Relaxed structures: GaN/Al0.875Ga0.125N on GaN(0001)

Each layer is strained to the substrate's lattice, and an alloy is one quasirandom cell.

A superlattice of the two layers (Al21Ga27N48), relaxed in r2SCAN:
96
Lattice="6.364 0 0 -3.182 5.5114 0 0 0 30.3523" pbc="T T T"
N 0 1.837 0.636
N 3.182 1.837 0.636
N -1.591 4.593 0.637
N 1.591 4.593 0.695
Ga 1.591 0.919 1.278
Ga 4.773 0.927 1.289
Ga -0.007 3.67 1.289
Ga 3.189 3.67 1.289
N 1.591 0.919 3.242
N 4.773 0.922 3.249
N -0.003 3.673 3.248
N 3.185 3.672 3.248
Ga 0.001 1.836 3.875
Ga 3.181 1.836 3.875
Ga -1.591 4.594 3.874
Ga 1.591 4.593 3.868
N 0.001 1.837 5.836
N 3.181 1.837 5.836
N -1.591 4.594 5.835
N 1.591 4.593 5.832
Ga 1.591 0.919 6.463
Ga 4.773 0.918 6.46
Ga 0 3.675 6.46
Ga 3.182 3.675 6.46
N 1.591 0.919 8.423
N 4.773 0.918 8.422
N 0 3.674 8.422
N 3.182 3.674 8.422
Ga 0 1.837 9.048
Ga 3.182 1.837 9.048
Ga -1.591 4.592 9.049
Ga 1.591 4.593 9.049
N 0 1.837 11.01
N 3.183 1.837 11.01
N -1.591 4.592 11.01
N 1.591 4.593 11.01
Ga 1.591 0.919 11.634
Ga 4.773 0.918 11.636
Ga 0 3.674 11.636
Ga 3.182 3.674 11.636
N 1.591 0.919 13.594
N 4.773 0.918 13.598
N 0.001 3.674 13.598
N 3.181 3.674 13.598
Ga 0.001 1.836 14.225
Ga 3.181 1.836 14.225
Ga -1.591 4.594 14.223
Ga 1.591 4.593 14.229
N 0.002 1.836 16.191
N 3.18 1.836 16.191
N -1.591 4.595 16.187
N 1.591 4.593 16.199
Al 4.773 0.922 16.746
Al -0.004 3.673 16.742
Al 3.186 3.673 16.742
Al 1.591 0.917 16.75
N 1.591 0.916 18.648
N 4.773 0.96 18.638
N -0.038 3.655 18.63
N 3.22 3.655 18.63
Al 0.003 1.839 19.214
Al 3.178 1.839 19.214
Al -1.591 4.593 19.223
Ga 1.591 4.589 19.219
N 0.036 1.859 21.107
N 3.146 1.859 21.107
N -1.591 4.593 21.126
N 1.591 4.552 21.166
Al 1.591 0.919 21.694
Ga 4.773 0.927 21.71
Al -0.007 3.671 21.708
Al 3.189 3.671 21.708
N 1.591 0.919 23.591
N -0.003 3.672 23.602
N 3.185 3.672 23.602
N 4.773 0.921 23.659
Al 0.007 1.839 24.177
Al 3.174 1.839 24.177
Al -1.591 4.595 24.166
Al 1.591 4.586 24.175
N 0.006 1.837 26.064
N 3.176 1.837 26.064
N -1.591 4.596 26.057
N 1.591 4.589 26.067
Al 1.591 0.918 26.634
Al 4.773 0.921 26.619
Al -0.003 3.673 26.625
Al 3.185 3.673 26.625
N 1.591 0.918 28.53
N 4.773 0.959 28.508
N -0.036 3.654 28.512
N 3.218 3.654 28.512
Al 0 1.837 29.091
Al 3.182 1.837 29.091
Al -1.591 4.593 29.094
Ga 1.591 4.593 29.101
